Relaxed structures from a DFT study of these cases:
- a 2-atom In cluster on Si(100)-(2×1), with one H on each dimer atom
- a single In adatom on Si(100)-(2×1), with one H on each dimer atom
- a 3-atom In cluster on Si(100)-(2×1), with one H on each dimer atom
- a 4-atom In cluster on Si(100)-(2×1), with one H on each dimer atom
- a 5-atom In cluster on Si(100)-(2×1), with one H on each dimer atom
- a 6-atom In cluster on Si(100)-(2×1), with one H on each dimer atom

They can include metastable forms and reference structures, such as a clean host or a free molecule. Learned potentials proposed many of the starting structures, and made any amorphous part.

A slab (H24In6Si56), relaxed in r2SCAN+rVV10 with the first 32 atoms held:
86
Lattice="10.8715 0 0 0 10.8715 0 0 0 28.8" pbc="T T F"
H 0.804 0.807 2.006
H 6.238 0.805 2
H 1.911 1.913 2.006
H 7.349 1.916 2
H 3.522 3.525 2.006
H 8.956 3.523 2
H 4.629 4.631 2.006
H 10.066 4.633 2
H 0.802 6.241 2
H 6.24 6.243 2.006
H 7.347 7.349 2.006
H 1.913 7.351 2
H 3.52 8.959 2
H 8.958 8.961 2.006
H 4.631 10.069 2
H 10.064 10.067 2.006
Si -0.001 0.001 2.928
Si 5.434 0.001 2.928
Si 2.716 2.719 2.928
Si 8.152 2.719 2.928
Si -0.001 5.437 2.928
Si 5.434 5.437 2.928
Si 2.716 8.155 2.928
Si 8.152 8.155 2.928
Si 4.076 1.36 4.287
Si 9.511 1.36 4.287
Si 1.358 4.078 4.287
Si 6.793 4.078 4.287
Si 4.076 6.796 4.287
Si 9.511 6.796 4.287
Si 1.358 9.514 4.287
Si 6.793 9.514 4.287
Si 8.132 0.029 5.642
Si 5.457 2.703 5.649
Si 10.839 2.743 5.646
Si 0.026 8.134 5.646
Si 5.412 8.167 5.65
Si 2.739 10.846 5.644
Si 8.168 5.414 5.651
Si 2.702 5.459 5.65
Si 1.349 1.354 6.907
Si 4.086 4.087 6.936
Si 6.784 6.784 6.939
Si 9.528 9.533 6.911
Si 6.799 1.368 7.079
Si 9.498 4.074 7.09
Si 1.364 6.798 7.085
Si 4.075 9.504 7.081
Si 2.708 2.711 8.211
Si 8.158 8.173 8.204
Si 0.003 0.011 8.257
Si 5.444 5.428 8.308
Si 5.435 0.004 8.463
Si 8.145 2.716 8.514
Si 10.867 5.437 8.474
Si 2.717 8.157 8.502
Si 3.99 1.42 9.686
Si 1.427 3.996 9.696
Si 9.438 6.895 9.682
Si 6.899 9.475 9.691
Si 1.29 9.59 9.745
Si 9.592 1.304 9.759
Si 6.727 4.118 9.826
Si 4.14 6.737 9.787
Si 3.205 4.913 10.944
Si 5.984 7.686 10.914
Si 10.365 8.656 10.947
Si 2.224 0.513 10.953
Si 0.523 2.227 10.964
Si 4.88 3.174 10.974
Si 7.683 5.964 10.969
Si 8.673 10.373 10.958
H 8.646 5.577 12.166
H 2.626 0.163 12.349
H 2.547 5.273 12.27
H 10.723 8.236 12.339
H 5.658 8.348 12.273
H 0.191 2.62 12.367
H 5.161 2.682 12.352
H 8.259 10.723 12.351
In 7.927 3.596 13.049
In 5.849 5.653 13.727
In 3.908 8.305 13.698
In 8.945 6.441 14.177
In 6.832 8.544 14.245
In 3.024 5.487 14.409

A slab (H24In6Si56), relaxed in r2SCAN+rVV10 with the first 32 atoms held:
86
Lattice="10.8715 0 0 0 10.8715 0 0 0 28.8" pbc="T T F"
H 0.804 0.807 2.006
H 6.238 0.805 2
H 1.911 1.913 2.006
H 7.349 1.916 2
H 3.522 3.525 2.006
H 8.956 3.523 2
H 4.629 4.631 2.006
H 10.066 4.633 2
H 0.802 6.241 2
H 6.24 6.243 2.006
H 7.347 7.349 2.006
H 1.913 7.351 2
H 3.52 8.959 2
H 8.958 8.961 2.006
H 4.631 10.069 2
H 10.064 10.067 2.006
Si -0.001 0.001 2.928
Si 5.434 0.001 2.928
Si 2.716 2.719 2.928
Si 8.152 2.719 2.928
Si -0.001 5.437 2.928
Si 5.434 5.437 2.928
Si 2.716 8.155 2.928
Si 8.152 8.155 2.928
Si 4.076 1.36 4.287
Si 9.511 1.36 4.287
Si 1.358 4.078 4.287
Si 6.793 4.078 4.287
Si 4.076 6.796 4.287
Si 9.511 6.796 4.287
Si 1.358 9.514 4.287
Si 6.793 9.514 4.287
Si 8.127 0.022 5.64
Si 5.449 2.696 5.645
Si 10.856 2.742 5.646
Si 2.697 5.446 5.64
Si 8.177 5.418 5.64
Si 0.014 8.133 5.635
Si 5.416 8.178 5.64
Si 2.738 10.863 5.646
Si 1.371 1.378 6.939
Si 4.061 4.059 6.933
Si 6.811 6.811 6.912
Si 9.491 9.497 6.91
Si 6.789 1.358 7.071
Si 9.517 4.085 7.07
Si 1.344 6.78 7.05
Si 4.079 9.523 7.065
Si 5.447 5.437 8.195
Si 10.861 10.862 8.196
Si 2.706 2.729 8.32
Si 8.152 8.154 8.272
Si 2.71 8.139 8.421
Si 5.438 0.002 8.481
Si 8.161 2.717 8.458
Si 10.86 5.446 8.482
Si 4.16 6.737 9.648
Si 9.583 1.267 9.683
Si 6.742 4.168 9.683
Si 1.262 9.541 9.651
Si 4.033 1.393 9.794
Si 1.366 4.051 9.825
Si 9.441 6.847 9.777
Si 6.849 9.455 9.756
Si 2.145 0.45 10.89
Si 0.495 2.154 10.941
Si 4.948 3.267 10.899
Si 3.263 4.965 10.897
Si 5.901 7.652 10.931
Si 10.369 8.671 10.944
Si 8.666 10.376 10.943
Si 7.609 5.952 10.953
H 10.667 2.503 12.272
H 5.349 2.992 12.332
H 3.08 5.579 12.278
H 5.478 7.974 12.328
H 10.79 8.348 12.341
H 2.431 10.705 12.264
H 8.335 10.781 12.342
H 7.904 5.57 12.367
In 0 4.996 12.459
In 4.86 0.352 12.648
In 3.217 2.952 13.859
In 2.332 5.708 14.328
In 0.207 2.652 14.374
In 2.322 0.08 14.453

A slab (H24In6Si56), relaxed in r2SCAN+rVV10 with the first 32 atoms held:
86
Lattice="10.8715 0 0 0 10.8715 0 0 0 28.8" pbc="T T F"
H 0.804 0.807 2.006
H 6.238 0.805 2
H 1.911 1.913 2.006
H 7.349 1.916 2
H 3.522 3.525 2.006
H 8.956 3.523 2
H 4.629 4.631 2.006
H 10.066 4.633 2
H 0.802 6.241 2
H 6.24 6.243 2.006
H 7.347 7.349 2.006
H 1.913 7.351 2
H 3.52 8.959 2
H 8.958 8.961 2.006
H 4.631 10.069 2
H 10.064 10.067 2.006
Si -0.001 0.001 2.928
Si 5.434 0.001 2.928
Si 2.716 2.719 2.928
Si 8.152 2.719 2.928
Si -0.001 5.437 2.928
Si 5.434 5.437 2.928
Si 2.716 8.155 2.928
Si 8.152 8.155 2.928
Si 4.076 1.36 4.287
Si 9.511 1.36 4.287
Si 1.358 4.078 4.287
Si 6.793 4.078 4.287
Si 4.076 6.796 4.287
Si 9.511 6.796 4.287
Si 1.358 9.514 4.287
Si 6.793 9.514 4.287
Si 8.132 0.021 5.648
Si 10.851 2.744 5.644
Si 8.174 5.418 5.648
Si 2.695 5.459 5.648
Si 0.019 8.135 5.65
Si 5.41 8.174 5.644
Si 2.736 10.851 5.649
Si 5.454 2.7 5.65
Si 1.358 1.366 6.924
Si 4.072 4.081 6.931
Si 6.787 6.795 6.924
Si 9.512 9.513 6.931
Si 6.794 1.359 7.083
Si 9.523 4.086 7.081
Si 1.357 6.796 7.086
Si 4.068 9.502 7.081
Si 0 0.012 8.245
Si 8.142 8.153 8.245
Si 2.716 2.72 8.254
Si 5.434 5.437 8.254
Si 8.165 2.724 8.474
Si 0.008 5.442 8.501
Si 2.711 8.146 8.501
Si 5.429 10.859 8.474
Si 9.582 1.298 9.725
Si 4.009 1.416 9.714
Si 6.737 4.144 9.714
Si 9.437 6.862 9.748
Si 6.855 9.443 9.725
Si 1.291 9.587 9.748
Si 1.427 4.013 9.77
Si 4.141 6.726 9.77
Si 4.98 3.173 10.932
Si 3.275 4.878 10.949
Si 10.339 8.686 10.92
Si 8.63 10.395 10.941
Si 2.22 0.518 10.959
Si 0.499 2.203 10.966
Si 7.635 5.933 10.959
Si 5.951 7.654 10.966
H 5.354 2.799 12.33
H 8.272 10.753 12.348
H 2.603 0.169 12.36
H 0.124 2.55 12.372
H 3.015 5.138 12.419
H 7.984 5.549 12.36
In 0.289 5.741 12.439
In 2.415 7.863 12.44
H 5.604 8.028 12.372
H 10.62 8.404 12.402
In 10.343 8.671 14.772
In 2.493 5.672 15.09
In 10.504 5.787 15.255
In 2.356 8.533 15.253

A slab (H24In6Si56), relaxed in r2SCAN+rVV10 with the first 32 atoms held:
86
Lattice="10.8715 0 0 0 10.8715 0 0 0 28.8" pbc="T T F"
H 0.804 0.807 2.006
H 6.238 0.805 2
H 1.911 1.913 2.006
H 7.349 1.916 2
H 3.522 3.525 2.006
H 8.956 3.523 2
H 4.629 4.631 2.006
H 10.066 4.633 2
H 0.802 6.241 2
H 6.24 6.243 2.006
H 7.347 7.349 2.006
H 1.913 7.351 2
H 3.52 8.959 2
H 8.958 8.961 2.006
H 4.631 10.069 2
H 10.064 10.067 2.006
Si -0.001 0.001 2.928
Si 5.434 0.001 2.928
Si 2.716 2.719 2.928
Si 8.152 2.719 2.928
Si -0.001 5.437 2.928
Si 5.434 5.437 2.928
Si 2.716 8.155 2.928
Si 8.152 8.155 2.928
Si 4.076 1.36 4.287
Si 9.511 1.36 4.287
Si 1.358 4.078 4.287
Si 6.793 4.078 4.287
Si 4.076 6.796 4.287
Si 9.511 6.796 4.287
Si 1.358 9.514 4.287
Si 6.793 9.514 4.287
Si 8.126 0.022 5.64
Si 5.453 2.7 5.645
Si 10.85 2.749 5.639
Si 8.174 5.417 5.645
Si 2.695 5.454 5.645
Si 0.025 8.13 5.642
Si 5.415 8.176 5.642
Si 2.739 10.85 5.643
Si 1.366 1.375 6.912
Si 4.071 4.075 6.934
Si 6.791 6.795 6.926
Si 9.508 9.507 6.91
Si 6.79 1.362 7.076
Si 9.523 4.09 7.081
Si 1.357 6.787 7.082
Si 4.075 9.505 7.078
Si 10.854 0.025 8.198
Si 5.424 5.446 8.245
Si 8.175 8.134 8.241
Si 2.718 2.712 8.261
Si 8.156 2.729 8.457
Si 0.016 5.433 8.503
Si 2.721 8.139 8.476
Si 5.434 10.863 8.471
Si 9.584 1.305 9.703
Si 4.021 1.417 9.743
Si 6.73 4.154 9.7
Si 6.881 9.438 9.698
Si 1.27 9.602 9.654
Si 1.446 4.005 9.765
Si 4.133 6.71 9.763
Si 9.454 6.854 9.769
Si 2.172 0.507 10.9
Si 4.975 3.202 10.934
Si 5.964 7.644 10.898
Si 10.349 8.727 10.885
Si 8.633 10.414 10.933
Si 0.483 2.219 10.956
Si 3.266 4.881 10.976
Si 7.643 5.929 10.953
H 5.367 2.829 12.329
H 5.651 8.056 12.322
H 0.107 8.504 12.293
H 2.464 10.796 12.29
H 8.215 10.812 12.307
H 0.101 2.567 12.356
H 2.953 5.193 12.397
H 7.962 5.56 12.363
In 0.208 6.31 13.067
In 2.437 8.22 13.659
In 4.162 0.441 13.927
In 9.899 8.981 14.226
In 1.262 0.112 14.32
In 5.228 8.527 14.423

A slab (H24In6Si56), relaxed in r2SCAN+rVV10 with the first 32 atoms held:
86
Lattice="10.8715 0 0 0 10.8715 0 0 0 28.8" pbc="T T F"
H 0.804 0.807 2.006
H 6.238 0.805 2
H 1.911 1.913 2.006
H 7.349 1.916 2
H 3.522 3.525 2.006
H 8.956 3.523 2
H 4.629 4.631 2.006
H 10.066 4.633 2
H 0.802 6.241 2
H 6.24 6.243 2.006
H 7.347 7.349 2.006
H 1.913 7.351 2
H 3.52 8.959 2
H 8.958 8.961 2.006
H 4.631 10.069 2
H 10.064 10.067 2.006
Si -0.001 0.001 2.928
Si 5.434 0.001 2.928
Si 2.716 2.719 2.928
Si 8.152 2.719 2.928
Si -0.001 5.437 2.928
Si 5.434 5.437 2.928
Si 2.716 8.155 2.928
Si 8.152 8.155 2.928
Si 4.076 1.36 4.287
Si 9.511 1.36 4.287
Si 1.358 4.078 4.287
Si 6.793 4.078 4.287
Si 4.076 6.796 4.287
Si 9.511 6.796 4.287
Si 1.358 9.514 4.287
Si 6.793 9.514 4.287
Si 8.136 0.006 5.642
Si 5.451 2.713 5.644
Si 10.848 2.741 5.644
Si 8.178 5.413 5.642
Si 2.71 5.454 5.645
Si 0.006 8.137 5.645
Si 5.409 8.18 5.644
Si 2.738 10.852 5.643
Si 1.359 1.361 6.924
Si 6.794 6.795 6.913
Si 6.792 1.355 7.041
Si 4.099 4.103 6.959
Si 1.358 6.796 7.048
Si 9.488 9.49 6.958
Si 9.513 4.078 7.081
Si 4.071 9.519 7.081
Si 2.723 2.724 8.242
Si 10.867 10.865 8.242
Si 5.476 5.472 8.293
Si 8.114 8.119 8.291
Si 8.14 2.694 8.441
Si 5.436 0.028 8.453
Si 0.02 5.447 8.457
Si 2.695 8.149 8.454
Si 9.587 1.304 9.714
Si 4.006 1.439 9.731
Si 1.433 4.012 9.724
Si 6.753 4.11 9.726
Si 4.14 6.777 9.73
Si 9.451 6.827 9.735
Si 6.819 9.462 9.726
Si 1.285 9.58 9.73
Si 2.212 0.505 10.944
Si 0.511 2.216 10.944
Si 3.247 4.947 10.909
Si 10.34 8.657 10.924
Si 8.649 10.366 10.894
Si 4.939 3.229 10.956
Si 8.088 5.477 11.085
Si 5.522 8.082 11.118
H 9.096 4.499 11.712
H 4.501 9.057 11.734
H 2.583 0.132 12.346
H 0.131 2.586 12.344
H 2.835 5.332 12.317
H 10.768 8.29 12.339
H 8.249 10.783 12.303
H 5.29 2.865 12.364
In 6.743 6.655 13.003
In 8.73 4.561 14.019
In 4.649 8.789 14.026
In 7.556 9.429 14.014
In 4.034 5.731 14.341
In 9.71 7.541 14.256

A slab (H24In6Si56), relaxed in r2SCAN+rVV10 with the first 32 atoms held:
86
Lattice="10.8715 0 0 0 10.8715 0 0 0 28.8" pbc="T T F"
H 0.804 0.807 2.006
H 6.238 0.805 2
H 1.911 1.913 2.006
H 7.349 1.916 2
H 3.522 3.525 2.006
H 8.956 3.523 2
H 4.629 4.631 2.006
H 10.066 4.633 2
H 0.802 6.241 2
H 6.24 6.243 2.006
H 7.347 7.349 2.006
H 1.913 7.351 2
H 3.52 8.959 2
H 8.958 8.961 2.006
H 4.631 10.069 2
H 10.064 10.067 2.006
Si -0.001 0.001 2.928
Si 5.434 0.001 2.928
Si 2.716 2.719 2.928
Si 8.152 2.719 2.928
Si -0.001 5.437 2.928
Si 5.434 5.437 2.928
Si 2.716 8.155 2.928
Si 8.152 8.155 2.928
Si 4.076 1.36 4.287
Si 9.511 1.36 4.287
Si 1.358 4.078 4.287
Si 6.793 4.078 4.287
Si 4.076 6.796 4.287
Si 9.511 6.796 4.287
Si 1.358 9.514 4.287
Si 6.793 9.514 4.287
Si 8.132 0.025 5.643
Si 5.458 2.698 5.643
Si 10.848 2.742 5.643
Si 8.175 5.414 5.644
Si 2.693 5.458 5.643
Si 0.019 8.131 5.643
Si 5.415 8.175 5.645
Si 2.737 10.853 5.645
Si 1.354 1.363 6.924
Si 4.075 4.078 6.918
Si 6.797 6.792 6.925
Si 9.511 9.514 6.918
Si 6.803 1.37 7.081
Si 9.511 4.078 7.083
Si 1.348 6.786 7.081
Si 4.076 9.514 7.079
Si 10.865 0.001 8.237
Si 2.716 2.724 8.238
Si 5.435 5.432 8.238
Si 8.158 8.154 8.238
Si 5.442 0.009 8.467
Si 8.16 2.727 8.494
Si 10.863 5.429 8.494
Si 2.709 8.147 8.467
Si 4.011 1.433 9.708
Si 4.14 6.722 9.708
Si 6.867 9.449 9.708
Si 1.284 9.579 9.707
Si 9.584 1.289 9.751
Si 1.428 4.005 9.751
Si 6.723 4.151 9.751
Si 9.438 6.866 9.751
Si 2.251 0.466 10.928
Si 0.551 2.166 10.927
Si 4.916 3.219 10.947
Si 3.235 4.937 10.947
Si 7.599 5.989 10.927
Si 5.899 7.69 10.928
Si 10.37 8.673 10.947
Si 8.652 10.354 10.947
H 2.627 0.09 12.324
H 5.523 8.065 12.324
H 8.272 10.698 12.35
H 0.278 2.443 12.404
H 5.26 2.839 12.35
In 8.461 3.028 12.434
In 10.581 5.149 12.432
H 2.893 5.317 12.35
H 7.875 5.717 12.404
H 10.752 8.332 12.35
In 0.171 2.594 14.92
In 8.033 5.601 14.924
In 8.164 2.721 15.289
In 0.043 5.476 15.283

A slab (H24In6Si56), relaxed in r2SCAN+rVV10 with the first 32 atoms held:
86
Lattice="10.8715 0 0 0 10.8715 0 0 0 28.8" pbc="T T F"
H 0.804 0.807 2.006
H 6.238 0.805 2
H 1.911 1.913 2.006
H 7.349 1.916 2
H 3.522 3.525 2.006
H 8.956 3.523 2
H 4.629 4.631 2.006
H 10.066 4.633 2
H 0.802 6.241 2
H 6.24 6.243 2.006
H 7.347 7.349 2.006
H 1.913 7.351 2
H 3.52 8.959 2
H 8.958 8.961 2.006
H 4.631 10.069 2
H 10.064 10.067 2.006
Si -0.001 0.001 2.928
Si 5.434 0.001 2.928
Si 2.716 2.719 2.928
Si 8.152 2.719 2.928
Si -0.001 5.437 2.928
Si 5.434 5.437 2.928
Si 2.716 8.155 2.928
Si 8.152 8.155 2.928
Si 4.076 1.36 4.287
Si 9.511 1.36 4.287
Si 1.358 4.078 4.287
Si 6.793 4.078 4.287
Si 4.076 6.796 4.287
Si 9.511 6.796 4.287
Si 1.358 9.514 4.287
Si 6.793 9.514 4.287
Si 8.132 0.021 5.645
Si 5.455 2.699 5.645
Si 10.85 2.743 5.643
Si 8.175 5.416 5.643
Si 2.695 5.459 5.643
Si 0.021 8.133 5.643
Si 5.411 8.175 5.643
Si 2.737 10.85 5.643
Si 1.358 1.361 6.919
Si 4.072 4.081 6.924
Si 6.793 6.796 6.919
Si 9.515 9.511 6.924
Si 6.794 1.36 7.079
Si 9.52 4.087 7.08
Si 1.358 6.796 7.082
Si 4.067 9.505 7.08
Si 0.003 0.001 8.238
Si 2.712 2.72 8.239
Si 5.434 5.441 8.239
Si 8.153 8.15 8.239
Si 8.16 2.727 8.467
Si 0.006 5.444 8.492
Si 2.71 8.147 8.492
Si 5.427 10.865 8.467
Si 9.584 1.295 9.709
Si 4.004 1.425 9.709
Si 1.43 4.007 9.749
Si 6.729 4.15 9.709
Si 4.147 6.724 9.749
Si 9.44 6.867 9.749
Si 6.859 9.441 9.709
Si 1.287 9.585 9.749
Si 2.217 0.52 10.946
Si 0.5 2.201 10.946
Si 4.969 3.185 10.931
Si 3.269 4.885 10.926
Si 7.633 5.937 10.946
Si 5.953 7.654 10.947
Si 10.32 8.705 10.926
Si 8.62 10.405 10.93
H 2.595 0.176 12.349
H 0.122 2.545 12.349
H 5.342 2.812 12.328
H 7.978 5.559 12.349
H 5.609 8.032 12.35
H 8.247 10.779 12.327
H 2.991 5.163 12.399
In 0.291 5.74 12.434
In 2.412 7.863 12.433
H 10.594 8.432 12.404
In 2.841 5.308 14.924
In 10.713 8.316 14.908
In 10.831 5.437 15.286
In 2.721 8.19 15.285

A slab (H24In6Si56), relaxed in r2SCAN+rVV10 with the first 32 atoms held:
86
Lattice="10.8715 0 0 0 10.8715 0 0 0 28.8" pbc="T T F"
H 0.804 0.807 2.006
H 6.238 0.805 2
H 1.911 1.913 2.006
H 7.349 1.916 2
H 3.522 3.525 2.006
H 8.956 3.523 2
H 4.629 4.631 2.006
H 10.066 4.633 2
H 0.802 6.241 2
H 6.24 6.243 2.006
H 7.347 7.349 2.006
H 1.913 7.351 2
H 3.52 8.959 2
H 8.958 8.961 2.006
H 4.631 10.069 2
H 10.064 10.067 2.006
Si -0.001 0.001 2.928
Si 5.434 0.001 2.928
Si 2.716 2.719 2.928
Si 8.152 2.719 2.928
Si -0.001 5.437 2.928
Si 5.434 5.437 2.928
Si 2.716 8.155 2.928
Si 8.152 8.155 2.928
Si 4.076 1.36 4.287
Si 9.511 1.36 4.287
Si 1.358 4.078 4.287
Si 6.793 4.078 4.287
Si 4.076 6.796 4.287
Si 9.511 6.796 4.287
Si 1.358 9.514 4.287
Si 6.793 9.514 4.287
Si 8.13 0.024 5.644
Si 5.453 2.702 5.641
Si 10.846 2.743 5.646
Si 8.177 5.416 5.643
Si 2.692 5.462 5.645
Si 0.027 8.128 5.641
Si 5.41 8.178 5.645
Si 2.738 10.846 5.64
Si 1.354 1.351 6.915
Si 4.073 4.083 6.924
Si 6.794 6.796 6.921
Si 9.518 9.509 6.913
Si 6.788 1.366 7.075
Si 9.519 4.091 7.088
Si 1.359 6.798 7.092
Si 4.062 9.507 7.086
Si 2.712 2.712 8.225
Si 5.428 5.446 8.243
Si 8.165 8.149 8.228
Si 0.003 10.861 8.236
Si 5.42 0.005 8.464
Si 8.144 2.736 8.466
Si 0.011 5.443 8.504
Si 2.71 8.15 8.507
Si 9.575 1.297 9.687
Si 3.986 1.43 9.717
Si 1.47 4.012 9.734
Si 6.715 4.164 9.724
Si 9.441 6.877 9.748
Si 6.864 9.45 9.68
Si 4.142 6.71 9.759
Si 1.273 9.582 9.763
Si 0.496 2.203 10.909
Si 4.92 3.223 10.926
Si 7.647 5.943 10.949
Si 5.969 7.666 10.922
Si 10.299 8.714 10.947
Si 8.614 10.413 10.907
Si 2.207 0.511 10.955
Si 3.202 4.96 11.07
H 0.079 2.544 12.308
H 5.359 2.775 12.291
H 5.666 8.085 12.323
H 8.225 10.794 12.298
H 2.582 0.174 12.362
H 8.001 5.571 12.353
H 10.592 8.399 12.377
In 0.784 5.212 12.792
In 2.873 7.398 12.804
H 1.991 3.784 13.764
In 3.918 4.676 13.904
In 0.451 7.176 14.982
In 1.54 4.461 15.745
In 3.582 7.005 15.663

A slab (H24In6Si56), relaxed in rev-vdW-DF2 with the first 32 atoms held:
86
Lattice="10.8715 0 0 0 10.8715 0 0 0 28.8" pbc="T T F"
H 0.804 0.807 2.006
H 6.238 0.805 2
H 1.911 1.913 2.006
H 7.349 1.916 2
H 3.522 3.525 2.006
H 8.956 3.523 2
H 4.629 4.631 2.006
H 10.066 4.633 2
H 0.802 6.241 2
H 6.24 6.243 2.006
H 7.347 7.349 2.006
H 1.913 7.351 2
H 3.52 8.959 2
H 8.958 8.961 2.006
H 4.631 10.069 2
H 10.064 10.067 2.006
Si -0.001 0.001 2.928
Si 5.434 0.001 2.928
Si 2.716 2.719 2.928
Si 8.152 2.719 2.928
Si -0.001 5.437 2.928
Si 5.434 5.437 2.928
Si 2.716 8.155 2.928
Si 8.152 8.155 2.928
Si 4.076 1.36 4.287
Si 9.511 1.36 4.287
Si 1.358 4.078 4.287
Si 6.793 4.078 4.287
Si 4.076 6.796 4.287
Si 9.511 6.796 4.287
Si 1.358 9.514 4.287
Si 6.793 9.514 4.287
Si 10.852 2.747 5.649
Si 8.128 0.02 5.651
Si 5.452 2.7 5.655
Si 8.174 5.417 5.655
Si 2.696 5.453 5.657
Si 0.024 8.131 5.653
Si 5.416 8.175 5.652
Si 2.738 10.851 5.654
Si 1.366 1.374 6.936
Si 6.792 6.796 6.945
Si 9.509 9.508 6.934
Si 4.071 4.073 6.955
Si 6.791 1.361 7.092
Si 9.524 4.089 7.096
Si 1.356 6.787 7.1
Si 4.074 9.505 7.095
Si 10.856 0.025 8.237
Si 2.719 2.711 8.296
Si 5.425 5.446 8.273
Si 8.174 8.134 8.273
Si 8.158 2.728 8.481
Si 0.016 5.432 8.529
Si 2.717 8.14 8.503
Si 5.434 10.864 8.495
Si 9.581 1.311 9.744
Si 6.735 4.151 9.734
Si 6.875 9.442 9.733
Si 1.274 9.598 9.705
Si 4.025 1.412 9.783
Si 1.441 4.006 9.804
Si 4.128 6.714 9.793
Si 9.457 6.849 9.806
Si 5.956 7.649 10.945
Si 10.351 8.72 10.941
Si 2.182 0.502 10.964
Si 0.481 2.22 11.009
Si 4.98 3.202 10.979
Si 3.263 4.887 11.02
Si 7.641 5.927 10.997
Si 8.626 10.418 10.977
H 0.092 2.577 12.417
H 5.376 2.827 12.384
H 2.943 5.214 12.45
H 7.969 5.551 12.416
H 5.602 8.069 12.365
H 0.075 8.499 12.373
H 2.489 10.781 12.363
H 8.206 10.814 12.364
In 0.162 6.261 13.176
In 2.442 8.212 13.765
In 4.239 0.511 14.016
In 1.273 0.159 14.433
In 9.821 9.011 14.351
In 5.279 8.526 14.556

A slab (H24In6Si56), relaxed in PBEsol with the first 32 atoms held:
86
Lattice="10.8715 0 0 0 10.8715 0 0 0 28.8" pbc="T T F"
H 0.804 0.807 2.006
H 6.238 0.805 2
H 1.911 1.913 2.006
H 7.349 1.916 2
H 3.522 3.525 2.006
H 8.956 3.523 2
H 4.629 4.631 2.006
H 10.066 4.633 2
H 0.802 6.241 2
H 6.24 6.243 2.006
H 7.347 7.349 2.006
H 1.913 7.351 2
H 3.52 8.959 2
H 8.958 8.961 2.006
H 4.631 10.069 2
H 10.064 10.067 2.006
Si -0.001 0.001 2.928
Si 5.434 0.001 2.928
Si 2.716 2.719 2.928
Si 8.152 2.719 2.928
Si -0.001 5.437 2.928
Si 5.434 5.437 2.928
Si 2.716 8.155 2.928
Si 8.152 8.155 2.928
Si 4.076 1.36 4.287
Si 9.511 1.36 4.287
Si 1.358 4.078 4.287
Si 6.793 4.078 4.287
Si 4.076 6.796 4.287
Si 9.511 6.796 4.287
Si 1.358 9.514 4.287
Si 6.793 9.514 4.287
Si 8.131 0.022 5.642
Si 5.456 2.698 5.642
Si 10.848 2.743 5.639
Si 8.176 5.415 5.639
Si 2.695 5.459 5.639
Si 0.021 8.133 5.639
Si 5.411 8.177 5.639
Si 2.739 10.849 5.639
Si 1.358 1.361 6.911
Si 4.073 4.081 6.919
Si 6.793 6.796 6.911
Si 9.514 9.511 6.919
Si 6.793 1.36 7.076
Si 9.516 4.083 7.074
Si 1.358 6.796 7.072
Si 4.071 9.509 7.074
Si 0.004 0.002 8.23
Si 2.711 2.719 8.231
Si 5.434 5.442 8.231
Si 8.152 8.149 8.23
Si 8.157 2.724 8.464
Si 0.004 5.442 8.473
Si 2.712 8.149 8.473
Si 5.43 10.868 8.464
Si 9.584 1.29 9.701
Si 4.003 1.43 9.7
Si 1.421 4.009 9.731
Si 6.724 4.151 9.701
Si 4.145 6.733 9.731
Si 9.442 6.858 9.73
Si 6.863 9.441 9.701
Si 1.295 9.583 9.73
Si 2.214 0.52 10.929
Si 0.501 2.2 10.929
Si 4.95 3.203 10.916
Si 3.251 4.902 10.898
Si 7.633 5.94 10.929
Si 5.954 7.652 10.929
Si 10.337 8.688 10.896
Si 8.638 10.388 10.916
H 2.586 0.156 12.344
H 0.13 2.564 12.344
H 5.318 2.836 12.329
H 7.997 5.568 12.344
In 0.292 5.731 12.287
In 2.422 7.862 12.286
H 5.59 8.024 12.344
H 8.271 10.754 12.329
H 2.966 5.187 12.394
H 10.622 8.403 12.393
In 2.838 5.313 14.795
In 10.73 8.298 14.787
In 10.837 5.425 15.143
In 2.732 8.186 15.143

A slab (H24In6Si56), relaxed in rev-vdW-DF2 with the first 32 atoms held:
86
Lattice="10.8715 0 0 0 10.8715 0 0 0 28.8" pbc="T T F"
H 0.804 0.807 2.006
H 6.238 0.805 2
H 1.911 1.913 2.006
H 7.349 1.916 2
H 3.522 3.525 2.006
H 8.956 3.523 2
H 4.629 4.631 2.006
H 10.066 4.633 2
H 0.802 6.241 2
H 6.24 6.243 2.006
H 7.347 7.349 2.006
H 1.913 7.351 2
H 3.52 8.959 2
H 8.958 8.961 2.006
H 4.631 10.069 2
H 10.064 10.067 2.006
Si -0.001 0.001 2.928
Si 5.434 0.001 2.928
Si 2.716 2.719 2.928
Si 8.152 2.719 2.928
Si -0.001 5.437 2.928
Si 5.434 5.437 2.928
Si 2.716 8.155 2.928
Si 8.152 8.155 2.928
Si 4.076 1.36 4.287
Si 9.511 1.36 4.287
Si 1.358 4.078 4.287
Si 6.793 4.078 4.287
Si 4.076 6.796 4.287
Si 9.511 6.796 4.287
Si 1.358 9.514 4.287
Si 6.793 9.514 4.287
Si 8.133 0.02 5.654
Si 5.454 2.7 5.654
Si 10.851 2.742 5.653
Si 8.176 5.417 5.653
Si 2.695 5.459 5.653
Si 0.021 8.133 5.653
Si 5.411 8.175 5.653
Si 2.737 10.849 5.653
Si 1.358 1.361 6.939
Si 4.072 4.081 6.945
Si 6.793 6.796 6.94
Si 9.515 9.511 6.944
Si 6.794 1.36 7.095
Si 9.522 4.088 7.097
Si 1.358 6.796 7.099
Si 4.065 9.503 7.098
Si 0.004 0 8.268
Si 2.712 2.72 8.268
Si 5.433 5.441 8.268
Si 8.154 8.15 8.268
Si 8.161 2.727 8.49
Si 0.007 5.445 8.52
Si 2.708 8.146 8.52
Si 5.427 10.864 8.49
Si 9.582 1.297 9.743
Si 4.006 1.423 9.743
Si 6.731 4.148 9.743
Si 6.857 9.444 9.743
Si 1.43 4.009 9.787
Si 4.145 6.724 9.787
Si 9.443 6.867 9.787
Si 1.287 9.583 9.787
Si 2.22 0.518 10.991
Si 0.496 2.202 10.991
Si 4.973 3.181 10.976
Si 3.266 4.888 10.978
Si 7.636 5.934 10.991
Si 5.952 7.658 10.991
Si 10.322 8.703 10.977
Si 8.616 10.41 10.975
H 2.607 0.17 12.402
H 0.111 2.551 12.402
H 5.356 2.799 12.38
H 7.984 5.548 12.403
H 5.604 8.044 12.402
H 8.233 10.793 12.38
H 2.987 5.167 12.463
In 0.271 5.71 12.527
In 2.444 7.883 12.526
H 10.602 8.424 12.463
In 2.877 5.276 15.037
In 10.691 8.337 15.024
In 10.822 5.411 15.425
In 2.745 8.202 15.425
